Relaxed surfaces of BaWO4 (P21/c)

Miller indices refer to the conventional cell with roughly a = 7.6 Å, b = 7.3 Å, c = 15.0 Å, beta = 116.2°. A slab's termination, or an adsorbate's site, needn't be the most stable one. Unless it was free, the lattice is the bulk crystal's, which may come from another functional.

A (11-1) slab (32 Ba, 128 O and 32 W atoms), relaxed in r2SCAN+rVV10:
192
Lattice="10.3197 0 0 0.5365 13.1016 0 0 0 36.938" pbc="T T F"
O 1.887 0.386 7.988
O 3.79 6.606 8.065
Ba 1.297 4.698 8.69
O 7.105 8.478 8.697
Ba 1.995 10.963 8.775
O 3.461 2.493 9.058
O 1.694 8.065 9.142
O 4.055 9.292 9.195
O 9.513 11.097 9.194
Ba 6.162 10.961 9.285
O 6.104 1.569 9.434
W 2.27 1.256 9.492
W 3.402 7.614 9.468
O 0.899 2.405 9.696
O 9.202 4.591 9.721
Ba 5.387 4.384 9.811
O 3.933 12.514 9.837
O 3.052 5.476 10.197
O 0.923 12.893 10.227
O 5.363 7.187 10.318
O 9.008 7.4 10.331
W 7.137 7.776 10.299
W 9.566 12.268 10.529
O 8.515 1.071 10.582
O 7.633 12.282 10.842
W 6.604 1.23 11.066
W 9.224 5.562 11.187
O 7.302 5.944 11.227
O 0.704 5.975 11.218
O 2.966 7.568 11.412
O 7.067 9.177 11.372
O 2.459 0.992 11.453
Ba 0.574 8.675 11.741
O 2.465 11.105 11.721
O 5.089 0.508 11.791
O 6.407 2.902 11.756
O 5.169 11.027 11.773
W 3.843 12.245 11.758
O 9.879 11.362 12.048
W 2.692 5.601 12.092
Ba 10.327 2.047 12.183
O 4.397 5.184 12.42
O 1.95 3.997 12.489
O 9.148 4.362 12.516
Ba 4.692 8.686 12.906
O 7.618 0.839 13.067
O 9.243 6.988 13.07
Ba 3.936 2.312 13.379
Ba 7.458 11.245 13.364
O 2.188 6.461 13.633
O 3.8 12.685 13.562
Ba 6.702 4.899 13.712
O 2.214 9.083 13.961
O 7.009 8.168 14.201
O 9.401 9.475 14.28
Ba 1.197 11.487 14.288
O 1.329 1.635 14.527
W 8.724 7.842 14.61
W 7.665 1.411 14.815
O 9.005 2.545 14.755
O 6.296 2.57 14.875
Ba 0.538 4.732 14.92
O 4.98 10.668 14.893
O 6.281 13.082 14.947
O 9.212 12.683 15.042
O 4.252 4.558 15.14
O 8.479 5.815 15.278
O 4.095 7.524 15.31
O 0.417 7.489 15.434
W 2.208 7.954 15.37
W 4.722 12.341 15.536
O 3.633 1.294 15.776
O 2.829 12.41 16.024
W 1.738 1.374 16.247
W 4.295 5.746 16.437
O 6.086 6.217 16.375
O 2.411 6.187 16.486
O 8.313 7.874 16.511
O 7.661 1.031 16.722
O 2.27 9.135 16.674
O 0.183 0.638 16.859
O 1.482 3.056 16.861
Ba 5.927 8.979 16.852
O 10.565 11.138 16.89
W 9.211 12.316 16.947
O 7.848 11.2 16.992
W 8.067 5.837 17.188
O 5.135 12.028 17.249
Ba 5.314 2.226 17.443
O 7.4 4.199 17.547
O 9.792 5.516 17.534
O 4.28 4.629 17.841
Ba 10.145 8.8 18.036
O 2.64 1.062 18.217
O 4.328 7.243 18.194
Ba 9.329 2.473 18.469
Ba 2.576 11.431 18.469
O 7.576 6.661 18.744
O 9.264 12.842 18.721
Ba 1.76 5.103 18.902
O 7.625 9.275 19.097
O 2.113 8.388 19.404
O 4.505 9.705 19.391
Ba 6.59 11.677 19.495
O 6.77 1.876 19.689
W 3.838 8.067 19.75
O 4.056 2.704 19.946
W 2.694 1.588 19.991
O 1.34 2.765 20.048
O 0.866 0.164 20.079
Ba 5.978 4.924 20.086
O 10.422 10.848 20.077
O 4.244 12.872 20.216
O 9.635 4.769 20.264
O 3.592 6.03 20.427
O 9.493 7.716 20.452
W 7.609 8.158 20.501
O 5.819 7.686 20.563
W 10.167 12.529 20.691
O 9.075 1.494 20.914
O 8.272 12.609 21.162
W 7.183 1.563 21.402
O 1.168 6.415 21.504
W 9.697 5.95 21.568
O 7.81 6.379 21.628
O 3.426 8.089 21.66
O 7.653 9.346 21.798
O 2.693 1.221 21.896
O 5.624 0.822 21.991
O 6.925 3.236 22.045
Ba 1.047 9.172 22.018
O 5.609 11.334 22.063
W 4.24 12.493 22.123
O 2.899 11.359 22.183
W 3.18 6.062 22.328
O 10.576 12.269 22.411
Ba 0.388 2.417 22.65
O 2.504 4.429 22.658
O 4.895 5.735 22.737
O 9.691 4.821 22.977
Ba 5.203 9.004 23.226
O 9.717 7.442 23.305
O 8.105 1.218 23.376
Ba 4.447 2.659 23.574
Ba 7.969 11.592 23.559
O 2.662 6.915 23.868
O 4.287 13.065 23.871
Ba 7.213 5.217 24.032
O 2.757 9.542 24.422
O 9.955 9.907 24.449
O 7.508 8.72 24.518
W 9.213 8.303 24.846
Ba 1.578 11.857 24.755
O 2.025 2.542 24.889
O 6.279 0.294 25.147
W 8.062 1.659 25.18
O 9.44 2.799 25.217
O 6.736 2.877 25.165
Ba 1.011 5.229 25.197
O 5.498 11.002 25.182
O 8.939 6.336 25.526
O 9.446 12.912 25.485
O 4.838 4.726 25.566
O 0.882 7.929 25.72
O 4.603 7.959 25.711
W 2.681 8.342 25.751
W 5.301 12.674 25.872
O 4.272 1.621 26.095
W 2.339 1.635 26.409
O 3.39 12.833 26.356
W 4.767 6.128 26.639
O 2.897 6.504 26.607
O 6.542 6.717 26.62
O 0.663 1.011 26.711
O 8.853 8.428 26.741
O 7.972 1.39 27.101
Ba 6.518 9.519 27.127
O 2.703 9.313 27.217
O 0.687 11.499 27.242
W 9.635 12.647 27.446
W 8.503 6.29 27.47
O 5.801 12.334 27.504
O 2.391 2.806 27.744
Ba 5.743 2.943 27.653
O 7.85 4.612 27.743
O 10.211 5.839 27.796
O 8.444 11.411 27.88
Ba 9.91 2.941 28.163
O 4.8 5.425 28.241
Ba 10.608 9.205 28.248
O 8.115 7.298 28.873
O 9.482 0.416 28.95

A (012) slab (24 Ba, 96 O and 24 W atoms), relaxed in r2SCAN+rVV10 with the first 54 atoms held:
144
Lattice="7.4802 0 0 0.7401 19.3278 0 0 0 29.9793" pbc="T T F"
O 7.071 1.548 12.212
Ba 6.413 5.827 12.448
O 0.593 13.471 12.416
O 7.627 11.087 12.748
Ba 1.807 18.731 12.716
O 6.498 18.24 12.871
O 0.409 3.682 12.952
Ba 1.31 8.697 13.346
O 2.75 11.798 13.441
Ba 3.043 14.496 13.364
Ba 2.8 4.174 13.681
W 6.762 12.779 13.656
O 3.517 0.264 13.815
O 5.394 3.445 13.756
O 5.833 14.301 13.84
O 3.701 9.383 13.896
W 6.868 2.503 14.129
O 6.197 8.563 14.065
O 4.427 6.498 14.219
O 5.494 11.527 14.171
O 1.057 16.206 14.179
O 4.595 16.844 14.206
O 1.384 1.645 14.372
W 5.568 18.298 14.403
O 6.12 0.895 14.581
O 0.485 6.473 14.858
W 4.723 8.112 14.974
W 3.498 11.215 15.005
O 7.735 12.855 15.122
O 2.1 18.432 15.398
W 2.652 1.03 15.577
O 6.836 17.683 15.608
O 3.625 2.484 15.773
O 7.164 3.122 15.801
O 2.726 7.8 15.809
O 3.794 12.83 15.76
W 1.353 16.825 15.85
O 2.023 10.765 15.914
O 2.387 5.027 16.139
O 4.52 9.944 16.084
O 2.827 15.882 16.224
O 4.703 19.064 16.164
W 1.458 6.549 16.323
Ba 5.421 15.154 16.299
O 5.47 7.53 16.539
Ba 5.177 4.832 16.615
Ba 6.91 10.63 16.633
O 7.811 15.646 17.028
O 1.723 1.087 17.109
O 0.593 8.241 17.231
Ba 6.413 0.597 17.264
Ba 1.807 13.501 17.531
O 7.627 5.857 17.564
O 1.15 17.78 17.767
O 7.78 18.144 7.51
O 5.717 4.048 7.925
O 7.786 8.473 8.012
Ba 0.774 4.736 8.262
O 3.129 16.969 8.43
O 4.721 0.112 8.788
Ba 2.006 0.167 8.757
Ba 1.309 13.967 8.826
W 6.73 18.198 8.918
O 3.493 5.435 9.017
O 5.235 8.835 9.038
Ba 2.648 9.293 9.013
O 3.749 14.546 9.063
O 0.42 2.19 9.328
W 6.728 7.947 9.346
O 5.893 16.663 9.348
O 3.807 2.702 9.381
W 4.811 4.14 9.432
O 4.375 11.792 9.388
O 6.292 6.191 9.452
O 6.366 13.846 9.507
O 1.509 6.88 9.635
O 0.721 11.661 9.964
W 3.538 16.358 10.053
W 4.8 13.338 10.157
O 7.804 18.623 10.287
O 6.159 3.627 10.663
O 1.427 4.311 10.677
O 1.909 15.939 10.703
W 2.76 6.242 10.825
O 3.783 17.972 10.874
W 0.621 2.707 11.043
O 3.74 7.701 11.017
O 7.179 8.486 11.005
O 2.723 13.067 11.071
O 4.517 15.19 11.267
Ba 4.684 1.07 11.416
O 2.059 1.681 11.389
O 4.051 4.939 11.35
O 2.433 10.225 11.383
W 1.511 11.763 11.547
Ba 5.163 10.108 11.8
O 5.428 12.73 11.782
Ba 6.884 15.852 11.851
O 1.793 6.314 12.342
O 6.428 13.014 17.637
Ba 1.337 3.476 18.128
O 2.792 6.598 18.197
Ba 3.057 9.219 18.179
W 6.709 7.564 18.432
O 5.787 9.103 18.597
O 4.169 14.389 18.629
O 6.162 17.647 18.591
Ba 3.537 18.258 18.563
O 3.704 4.138 18.712
O 5.498 6.261 18.908
W 7.6 16.62 18.936
O 1.041 10.842 18.974
O 4.48 11.627 18.963
O 4.437 1.355 19.105
W 5.46 13.086 19.155
O 6.312 3.389 19.276
O 6.793 15.016 19.302
O 2.061 15.701 19.316
O 0.416 0.704 19.692
W 3.42 5.99 19.823
W 4.683 2.97 19.926
O 7.499 7.667 20.015
O 6.712 12.448 20.345
O 1.855 5.482 20.472
O 1.928 13.136 20.527
W 3.41 15.188 20.548
O 2.327 2.665 20.631
O 3.845 7.535 20.591
W 1.493 11.381 20.633
O 4.413 16.625 20.598
O 7.8 17.137 20.651
O 4.471 4.782 20.916
O 2.986 10.493 20.942
Ba 5.572 10.035 20.966
O 4.727 13.893 20.962
W 1.491 1.13 21.061
Ba 6.911 5.361 21.153
O 3.499 19.215 21.192
Ba 6.215 19.16 21.222
O 5.091 2.359 21.55
Ba 7.447 14.592 21.717
O 0.435 10.854 21.967
O 2.503 15.279 22.054
O 0.44 1.183 22.469

A (10-2) slab (16 Ba, 64 O and 16 W atoms), relaxed in r2SCAN+rVV10 with the first 40 atoms held:
96
Lattice="7.1093 0 0 0 15.4585 0 0 0 28.8344" pbc="T T F"
Ba 2.453 2.56 12.409
Ba 1.101 10.289 12.409
O 2.258 7.592 12.548
O 1.296 15.321 12.548
O 5.302 1.623 12.707
O 5.362 9.353 12.707
W 3.195 6.118 12.772
W 0.36 13.847 12.772
Ba 6.707 6.819 13.037
Ba 3.957 14.548 13.037
O 4.49 4.216 13.103
O 6.174 11.945 13.103
W 5.978 3.178 13.334
W 4.685 10.907 13.334
O 1.926 5.046 13.596
O 1.629 12.775 13.596
O 0.535 2.691 14.235
O 4.19 6.612 14.179
O 3.02 10.421 14.235
O 6.474 14.341 14.179
O 6.575 4.812 14.599
O 4.089 12.541 14.599
O 2.919 0.892 14.656
O 0.635 8.621 14.656
O 5.184 2.457 15.238
O 5.48 10.186 15.238
W 1.131 4.326 15.501
W 2.424 12.055 15.501
O 2.619 3.288 15.732
O 0.935 11.017 15.732
Ba 0.402 0.684 15.797
Ba 3.152 8.413 15.797
W 3.914 1.385 16.063
O 1.807 5.88 16.127
W 6.75 9.114 16.063
O 1.747 13.609 16.127
O 5.813 7.64 16.286
O 4.851 15.37 16.286
Ba 4.656 4.943 16.426
Ba 6.008 12.673 16.426
O 4.261 1.359 8.133
O 6.401 9.089 8.134
O 1.529 7.299 8.418
O 2.023 15.028 8.421
O 3.846 5.499 8.594
O 6.818 13.225 8.593
Ba 1.331 4.786 8.887
Ba 2.224 12.515 8.887
W 2.871 0.944 9.123
W 0.683 8.673 9.122
O 1.604 2.223 9.434
O 1.95 9.951 9.433
O 6.278 5.446 9.876
O 4.386 13.174 9.877
W 4.559 5.028 10.118
W 6.105 12.756 10.118
Ba 6.177 1.267 10.235
O 4.524 3.249 10.185
Ba 4.486 8.996 10.235
O 6.141 10.977 10.187
O 3.531 0.504 10.717
O 0.024 8.232 10.717
O 2.78 5.022 11.113
O 0.776 12.752 11.113
O 4.609 6.538 11.467
O 6.055 14.267 11.466
O 6.93 3.553 11.874
O 3.733 11.282 11.874
O 0.179 3.95 16.961
O 3.376 11.679 16.961
O 2.5 0.965 17.367
O 1.054 8.694 17.368
O 4.33 2.481 17.721
O 6.334 10.21 17.721
O 3.579 6.999 18.117
O 7.085 14.729 18.118
O 2.585 4.254 18.65
Ba 0.932 6.236 18.599
O 0.968 11.985 18.647
Ba 2.623 13.966 18.599
W 2.55 2.475 18.717
W 1.004 10.206 18.716
O 0.831 2.057 18.958
O 2.723 9.788 18.957
O 5.505 5.28 19.401
O 5.159 13.011 19.401
W 4.239 6.559 19.711
W 6.427 14.288 19.712
Ba 5.778 2.717 19.947
Ba 4.885 10.447 19.947
O 3.263 2.004 20.24
O 0.291 9.737 20.241
O 5.581 0.204 20.416
O 5.086 7.933 20.413
O 2.848 6.144 20.701
O 0.708 13.872 20.7

A (110) slab (24 Ba, 96 O and 24 W atoms), relaxed in r2SCAN+rVV10 with the first 72 atoms held:
144
Lattice="10.3197 0 0 -4.8856 13.8907 0 0 0 31.875" pbc="T T F"
O -1.654 12.675 12.459
O -4.544 13.063 12.501
O 1.741 8.786 12.647
O 6.231 0.918 12.757
Ba 5.413 8.554 12.758
W 4.208 12.161 12.779
W 2.17 0.541 12.934
Ba 1.227 4.208 13.222
O 3.521 1.608 13.304
O 2.32 12.057 13.276
O 0.811 1.613 13.401
O 3.798 6.459 13.368
O -0.275 10.556 13.618
O 8.536 0.112 13.742
O 7.058 5.709 13.651
O -2.984 10.56 13.714
Ba -0.691 7.96 13.797
W -1.634 11.627 14.084
W 6.648 0.007 14.239
Ba 5.443 3.614 14.26
O 4.625 11.25 14.262
O 9.116 3.382 14.371
O 0.195 12.996 14.518
O -2.695 13.384 14.559
O 1.594 7.092 14.933
O 3.051 4.509 14.974
O 7.115 8.005 14.961
W 3.314 6.639 15.122
Ba 2.069 10.231 15.184
O 6.396 1.329 15.445
O 3.995 8.289 15.404
O -1.337 6.057 15.635
Ba 10.177 0.348 15.675
O 5.309 5.992 15.741
W 7.102 6.45 15.854
O -1.589 11.47 15.931
O 2.662 12.866 15.944
W -1.144 3.995 16.021
O 0.649 4.453 16.134
O 7.296 4.388 16.24
Ba 6.101 10.097 16.2
O -0.438 9.116 16.43
O 1.964 2.156 16.471
Ba 3.89 0.214 16.691
W 2.644 3.807 16.753
O 9.164 2.441 16.914
O 4.365 3.354 16.942
O 2.908 5.937 16.901
O 3.768 10.952 17.316
O 0.878 11.34 17.357
O 7.163 7.064 17.504
Ba 0.516 6.832 17.615
W -0.689 10.439 17.636
O -3.552 13.087 17.613
W 2.706 12.709 17.791
Ba 6.649 2.486 18.078
O -2.577 10.334 18.133
O -1.1 4.736 18.224
O 4.057 13.776 18.161
O 1.348 13.781 18.257
O 2.161 3.987 18.507
O 5.147 8.833 18.474
O 2.438 8.838 18.571
O -1.247 12.28 18.599
Ba 4.731 6.237 18.653
W 3.788 9.905 18.941
Ba 0.545 1.891 19.117
O -0.273 9.527 19.118
W -3.135 12.175 19.096
O 4.218 1.659 19.228
O 5.617 11.274 19.374
O 2.727 11.662 19.416
O 0.188 2.983 8.16
O 7.836 0.475 8.375
O -1.344 7.928 8.706
O 5.002 12.011 8.694
O 2.668 1.773 8.778
Ba 4.067 9.613 8.955
O 2.379 11.773 9.153
W 3.622 13.061 9.3
W 1.002 1.984 9.357
Ba -0.246 5.35 9.385
O 4.06 4.876 9.53
O -0.074 0.547 9.656
O 1.649 9.166 9.836
O 6.528 8.986 9.861
O 7.795 6.17 10.123
W -2.147 8.317 10.225
Ba -3.325 11.875 10.465
Ba 4.489 2.155 10.649
O 3.592 7.649 10.734
O -1.424 9.918 10.711
O 0.833 3.109 10.759
O -0.079 7.501 11.044
O 2.229 0.651 11.108
W 3.895 5.631 11.083
O 1.92 5.957 11.134
W 1.687 7.929 11.11
O 3.388 13.329 11.119
Ba 0.779 11.383 11.262
O 5.57 6.19 11.448
O 4.399 10.846 11.537
O 6.808 3.818 11.619
W 7.502 5.486 11.874
Ba 8.787 1.96 11.952
O -1.089 4.991 12.023
O -2.546 7.64 12.023
O 3.744 4.125 12.068
O 2.215 6.321 19.807
O 8.505 2.805 19.852
O 7.048 5.454 19.852
Ba -2.828 8.486 19.923
W -1.544 4.959 20.001
O -0.849 6.628 20.256
O -3.326 13.491 20.338
O 0.388 4.256 20.427
Ba 0.294 12.954 20.613
O 4.038 4.489 20.741
W 4.271 2.517 20.765
O 6.038 2.945 20.831
W 2.064 4.815 20.792
O 3.729 9.795 20.767
O -2.315 11.007 20.756
O 2.366 2.797 21.141
O 5.125 7.337 21.116
O 7.383 0.527 21.164
Ba 1.47 8.29 21.226
Ba 4.398 12.461 21.41
W 8.106 2.128 21.65
O 8.483 4.276 21.752
O 4.309 1.279 22.039
O 9.75 1.459 22.014
O 6.032 9.899 22.219
O 1.899 5.57 22.345
Ba 6.205 5.095 22.49
W 4.956 8.461 22.518
W -2.549 11.275 22.575
O -1.306 12.563 22.722
Ba 1.891 0.833 22.92
O 3.291 8.673 23.097
O 7.303 2.517 23.169
O -3.929 12.325 23.181
O -1.878 9.971 23.5
O 5.77 7.463 23.715
